Relaxed surfaces of Fe2Mo3O12 (Pbcn)

Miller indices refer to the conventional cell with roughly a = 12.9 Å, b = 9.2 Å, c = 9.3 Å. A slab's termination, or an adsorbate's site, needn't be the most stable one. Unless it was free, the lattice is the bulk crystal's, which may come from another functional.

A (100) slab with OH added as an adsorbate (8 Fe, 1 H, 12 Mo and 49 O atoms, net moment 1 μB), relaxed in r2SCAN with the first 34 atoms held:
70
Lattice="9.3039 0 0 0 9.3699 0 0 0 27.1891" pbc="T T F"
O 3.107 0.327 5.965
O 6.192 5.009 5.963
O 3.48 2.971 6.979
O 5.824 7.655 6.977
O 5.605 0.965 7.218
Mo 3.821 1.219 7.205
O 3.698 5.651 7.221
Mo 5.482 5.903 7.205
O 0.894 3.109 7.752
Fe 2.453 4.347 7.806
O 8.41 7.794 7.753
Fe 6.85 9.032 7.805
O 8.189 1.075 8.024
O 1.113 5.759 8.023
O 3.145 0.697 8.779
O 6.161 5.381 8.777
Mo 9.117 2.3 8.888
Mo 0.186 6.985 8.888
O 8.033 3.469 9.639
O 2.911 4.099 9.638
O 1.272 8.154 9.638
O 6.39 8.783 9.636
O 0.795 1.528 10.138
O 8.509 6.214 10.14
Fe 2.318 0.257 10.472
Fe 6.986 4.942 10.472
O 5.461 3.701 10.923
O 3.843 8.386 10.925
Mo 3.722 3.502 11.112
Mo 5.582 8.187 11.112
O 3.334 1.8 11.339
O 5.969 6.485 11.338
O 3.156 4.453 12.475
O 6.15 9.138 12.474
O 7.847 4.449 12.187
O 1.487 9.107 12.217
O 7.982 1.779 13.244
O 1.256 6.454 13.377
Mo 8.382 3.459 13.532
Mo 0.87 8.165 13.563
O 8.434 8.363 13.691
O 0.818 3.658 13.767
Fe 6.975 0.263 14.215
Fe 2.313 4.919 14.195
O 5.428 1.528 14.453
O 3.796 6.229 14.514
O 3.405 3.48 15.038
O 7.526 4.053 14.986
O 5.863 8.139 14.996
O 1.624 8.777 15.066
O 7.653 0.646 15.63
Mo 4.479 2.27 15.739
Mo 4.8 6.977 15.759
O 1.501 5.341 15.942
O 3.523 1.037 16.56
O 5.73 5.722 16.594
Fe 7.06 4.304 16.784
O 5.562 3.051 16.907
O 3.719 7.779 16.913
Fe 2.171 9.006 16.854
O 8.301 5.667 17.367
Mo 0.769 5.883 17.468
O 1.052 0.982 17.617
O 8.201 2.993 17.638
O 1.149 7.615 17.718
Mo 9.093 1.787 18.595
O 1.378 4.936 18.763
O 8.053 0.643 19.25
H 1.008 3.523 19.757
O 0.579 2.671 20.011

A (100) slab with OH added as an adsorbate (8 Fe, 1 H, 12 Mo and 49 O atoms, net moment 1 μB), relaxed in r2SCAN with the first 34 atoms held:
70
Lattice="9.3039 0 0 0 9.3699 0 0 0 27.1891" pbc="T T F"
O 3.107 0.327 5.965
O 6.192 5.009 5.963
O 3.48 2.971 6.979
O 5.824 7.655 6.977
O 5.605 0.965 7.218
Mo 3.821 1.219 7.205
O 3.698 5.651 7.221
Mo 5.482 5.903 7.205
O 0.894 3.109 7.752
Fe 2.453 4.347 7.806
O 8.41 7.794 7.753
Fe 6.85 9.032 7.805
O 8.189 1.075 8.024
O 1.113 5.759 8.023
O 3.145 0.697 8.779
O 6.161 5.381 8.777
Mo 9.117 2.3 8.888
Mo 0.186 6.985 8.888
O 8.033 3.469 9.639
O 2.911 4.099 9.638
O 1.272 8.154 9.638
O 6.39 8.783 9.636
O 0.795 1.528 10.138
O 8.509 6.214 10.14
Fe 2.318 0.257 10.472
Fe 6.986 4.942 10.472
O 5.461 3.701 10.923
O 3.843 8.386 10.925
Mo 3.722 3.502 11.112
Mo 5.582 8.187 11.112
O 3.334 1.8 11.339
O 5.969 6.485 11.338
O 3.156 4.453 12.475
O 6.15 9.138 12.474
O 7.812 4.432 12.216
O 1.481 9.143 12.208
O 1.348 6.46 13.229
O 8.043 1.765 13.332
Mo 8.433 3.47 13.546
Mo 0.931 8.137 13.536
O 0.869 3.667 13.669
O 8.493 8.33 13.743
Fe 6.997 0.235 14.186
Fe 2.323 4.949 14.207
O 5.497 1.54 14.507
O 3.905 6.181 14.493
O 3.416 3.444 14.993
O 5.913 8.157 15.033
O 1.755 8.7 15.021
O 7.684 4.06 15.062
O 1.616 5.344 15.606
Mo 4.492 2.287 15.75
Mo 4.861 6.944 15.76
O 7.823 0.675 15.892
O 3.571 1.029 16.592
O 5.844 5.735 16.597
Fe 7.152 4.293 16.849
Fe 2.253 8.976 16.81
O 5.574 3.097 16.898
O 3.775 7.732 16.918
O 1 0.922 17.406
Mo 8.523 1.176 17.454
O 8.357 5.619 17.585
O 8.143 2.916 17.743
O 1.19 7.631 17.741
O 1.66 4.934 18.511
Mo 0.509 6.156 18.453
O 7.861 0.225 18.689
O 0.029 6.528 20.222
H 0.41 6.028 20.952

A (100) slab with OH added as an adsorbate (8 Fe, 1 H, 12 Mo and 49 O atoms, net moment 1 μB), relaxed in r2SCAN with the first 34 atoms held:
70
Lattice="9.3039 0 0 0 9.3699 0 0 0 27.1891" pbc="T T F"
O 3.107 0.327 5.965
O 6.192 5.009 5.963
O 3.48 2.971 6.979
O 5.824 7.655 6.977
O 5.605 0.965 7.218
Mo 3.821 1.219 7.205
O 3.698 5.651 7.221
Mo 5.482 5.903 7.205
O 0.894 3.109 7.752
Fe 2.453 4.347 7.806
O 8.41 7.794 7.753
Fe 6.85 9.032 7.805
O 8.189 1.075 8.024
O 1.113 5.759 8.023
O 3.145 0.697 8.779
O 6.161 5.381 8.777
Mo 9.117 2.3 8.888
Mo 0.186 6.985 8.888
O 8.033 3.469 9.639
O 2.911 4.099 9.638
O 1.272 8.154 9.638
O 6.39 8.783 9.636
O 0.795 1.528 10.138
O 8.509 6.214 10.14
Fe 2.318 0.257 10.472
Fe 6.986 4.942 10.472
O 5.461 3.701 10.923
O 3.843 8.386 10.925
Mo 3.722 3.502 11.112
Mo 5.582 8.187 11.112
O 3.334 1.8 11.339
O 5.969 6.485 11.338
O 3.156 4.453 12.475
O 6.15 9.138 12.474
O 7.814 4.455 12.199
O 1.506 9.17 12.221
O 8.007 1.817 13.383
O 1.302 6.522 13.393
Mo 8.372 3.528 13.579
Mo 0.993 8.261 13.643
O 0.808 3.732 13.778
O 8.549 8.515 13.953
Fe 6.982 0.269 14.196
Fe 2.293 5.003 14.17
O 5.445 1.653 14.394
O 3.844 6.25 14.481
O 7.538 4.148 15.023
O 5.867 8.191 15.044
O 1.91 8.794 15.014
O 3.431 3.565 15.062
Mo 4.54 2.377 15.709
Mo 4.799 6.99 15.757
O 1.493 5.369 15.93
O 7.476 0.83 16.006
O 3.656 1.129 16.536
O 5.713 5.687 16.612
O 0.856 1.211 16.945
O 5.703 3.149 16.885
Fe 7.024 4.428 16.877
O 3.715 7.725 16.897
Fe 2.286 9.202 17.199
O 8.145 5.759 17.268
Mo 8.466 1.434 17.358
Mo 0.678 6.027 17.366
O 0.926 7.773 17.438
O 8.151 3.258 17.631
O 1.336 5.318 18.748
O 8.11 0.559 18.753
O 2.632 0.101 18.952
H 2.233 8.928 19.638

A (100) slab (8 Fe, 12 Mo and 48 O atoms), relaxed in HSE06+D4 with the first 34 atoms held:
68
Lattice="9.3039 0 0 0 9.3699 0 0 0 27.1891" pbc="T T F"
O 3.107 0.327 5.965
O 6.192 5.009 5.963
O 3.48 2.971 6.979
O 5.824 7.655 6.977
O 5.605 0.965 7.218
Mo 3.821 1.219 7.205
O 3.698 5.651 7.221
Mo 5.482 5.903 7.205
O 0.894 3.109 7.752
Fe 2.453 4.347 7.806
O 8.41 7.794 7.753
Fe 6.85 9.032 7.805
O 8.189 1.075 8.024
O 1.113 5.759 8.023
O 3.145 0.697 8.779
O 6.161 5.381 8.777
Mo 9.117 2.3 8.888
Mo 0.186 6.985 8.888
O 8.033 3.469 9.639
O 2.911 4.099 9.638
O 1.272 8.154 9.638
O 6.39 8.783 9.636
O 0.795 1.528 10.138
O 8.509 6.214 10.14
Fe 2.318 0.257 10.472
Fe 6.986 4.942 10.472
O 5.461 3.701 10.923
O 3.843 8.386 10.925
Mo 3.722 3.502 11.112
Mo 5.582 8.187 11.112
O 3.334 1.8 11.339
O 5.969 6.485 11.338
O 3.156 4.453 12.475
O 6.15 9.138 12.474
O 7.819 4.438 12.196
O 1.483 9.123 12.195
O 7.982 1.822 13.371
O 1.322 6.507 13.371
Mo 8.371 3.512 13.561
Mo 0.933 8.197 13.561
O 0.79 3.714 13.758
O 8.514 8.398 13.759
Fe 6.968 0.251 14.207
Fe 2.337 4.936 14.207
O 5.422 1.5 14.548
O 3.883 6.184 14.549
O 3.369 3.432 15.002
O 7.55 4.137 14.996
O 5.933 8.117 15.001
O 1.755 8.822 14.995
Mo 4.453 2.298 15.768
Mo 4.852 6.983 15.769
O 7.764 0.674 15.911
O 1.539 5.359 15.91
O 3.538 1.106 16.665
O 5.768 5.791 16.665
Fe 7.102 4.372 16.833
Fe 2.202 9.057 16.832
O 5.528 3.14 16.859
O 3.776 7.824 16.86
O 0.931 0.976 17.399
Mo 8.466 1.23 17.442
O 8.374 5.66 17.401
Mo 0.838 5.915 17.442
O 8.12 2.971 17.63
O 1.183 7.657 17.629
O 7.779 0.371 18.701
O 1.527 5.057 18.701

A (100) slab with OH added as an adsorbate (8 Fe, 1 H, 12 Mo and 49 O atoms, net moment 1 μB), relaxed in HSE06+D4 with the first 34 atoms held:
70
Lattice="9.3039 0 0 0 9.3699 0 0 0 27.1891" pbc="T T F"
O 3.107 0.327 5.965
O 6.192 5.009 5.963
O 3.48 2.971 6.979
O 5.824 7.655 6.977
O 5.605 0.965 7.218
Mo 3.821 1.219 7.205
O 3.698 5.651 7.221
Mo 5.482 5.903 7.205
O 0.894 3.109 7.752
Fe 2.453 4.347 7.806
O 8.41 7.794 7.753
Fe 6.85 9.032 7.805
O 8.189 1.075 8.024
O 1.113 5.759 8.023
O 3.145 0.697 8.779
O 6.161 5.381 8.777
Mo 9.117 2.3 8.888
Mo 0.186 6.985 8.888
O 8.033 3.469 9.639
O 2.911 4.099 9.638
O 1.272 8.154 9.638
O 6.39 8.783 9.636
O 0.795 1.528 10.138
O 8.509 6.214 10.14
Fe 2.318 0.257 10.472
Fe 6.986 4.942 10.472
O 5.461 3.701 10.923
O 3.843 8.386 10.925
Mo 3.722 3.502 11.112
Mo 5.582 8.187 11.112
O 3.334 1.8 11.339
O 5.969 6.485 11.338
O 3.156 4.453 12.475
O 6.15 9.138 12.474
O 7.849 4.435 12.177
O 1.479 9.102 12.201
O 7.97 1.804 13.281
O 1.266 6.474 13.369
Mo 8.371 3.474 13.527
Mo 0.876 8.17 13.54
O 8.459 8.367 13.679
O 0.791 3.675 13.765
Fe 6.969 0.253 14.216
Fe 2.305 4.919 14.182
O 5.388 1.507 14.474
O 3.816 6.199 14.511
O 7.509 4.091 14.947
O 5.865 8.103 14.95
O 3.374 3.449 15.008
O 1.642 8.79 15.014
O 7.624 0.604 15.629
Mo 4.449 2.275 15.726
Mo 4.804 6.976 15.729
O 1.513 5.357 15.926
O 3.507 1.074 16.587
O 5.724 5.759 16.601
Fe 7.046 4.339 16.746
O 5.532 3.089 16.846
O 3.729 7.808 16.84
Fe 2.164 9.026 16.805
O 8.323 5.679 17.309
Mo 0.775 5.904 17.427
O 0.986 0.993 17.505
O 8.165 2.999 17.581
O 1.164 7.623 17.671
Mo 9.055 1.783 18.499
O 1.37 4.964 18.712
O 8.027 0.646 19.149
H 0.988 3.502 19.668
O 0.567 2.645 19.901

A (100) slab with OH added as an adsorbate (8 Fe, 1 H, 12 Mo and 49 O atoms, net moment 1 μB), relaxed in HSE06+D4 with the first 34 atoms held:
70
Lattice="9.3039 0 0 0 9.3699 0 0 0 27.1891" pbc="T T F"
O 3.107 0.327 5.965
O 6.192 5.009 5.963
O 3.48 2.971 6.979
O 5.824 7.655 6.977
O 5.605 0.965 7.218
Mo 3.821 1.219 7.205
O 3.698 5.651 7.221
Mo 5.482 5.903 7.205
O 0.894 3.109 7.752
Fe 2.453 4.347 7.806
O 8.41 7.794 7.753
Fe 6.85 9.032 7.805
O 8.189 1.075 8.024
O 1.113 5.759 8.023
O 3.145 0.697 8.779
O 6.161 5.381 8.777
Mo 9.117 2.3 8.888
Mo 0.186 6.985 8.888
O 8.033 3.469 9.639
O 2.911 4.099 9.638
O 1.272 8.154 9.638
O 6.39 8.783 9.636
O 0.795 1.528 10.138
O 8.509 6.214 10.14
Fe 2.318 0.257 10.472
Fe 6.986 4.942 10.472
O 5.461 3.701 10.923
O 3.843 8.386 10.925
Mo 3.722 3.502 11.112
Mo 5.582 8.187 11.112
O 3.334 1.8 11.339
O 5.969 6.485 11.338
O 3.156 4.453 12.475
O 6.15 9.138 12.474
O 7.821 4.445 12.189
O 1.506 9.158 12.212
O 8.014 1.832 13.379
O 1.312 6.542 13.415
Mo 8.375 3.531 13.558
Mo 0.999 8.27 13.631
O 0.794 3.745 13.761
O 8.571 8.524 13.93
Fe 6.995 0.267 14.181
Fe 2.296 5.005 14.16
O 5.436 1.635 14.386
O 3.867 6.239 14.477
O 3.44 3.544 15.012
O 7.534 4.149 14.977
O 5.899 8.153 15.002
O 1.907 8.826 14.978
Mo 4.536 2.376 15.673
Mo 4.827 6.986 15.723
O 1.514 5.326 15.929
O 7.475 0.82 15.991
O 3.651 1.159 16.509
O 5.729 5.698 16.593
O 5.692 3.169 16.825
Fe 7.023 4.426 16.828
O 3.758 7.754 16.829
O 0.832 1.199 16.918
O 8.16 5.735 17.201
Fe 2.29 9.204 17.166
Mo 8.458 1.429 17.324
Mo 0.683 6.006 17.326
O 0.945 7.734 17.36
O 8.13 3.246 17.574
O 8.099 0.572 18.711
O 1.313 5.322 18.713
O 2.628 0.087 18.911
H 2.2 8.954 19.606
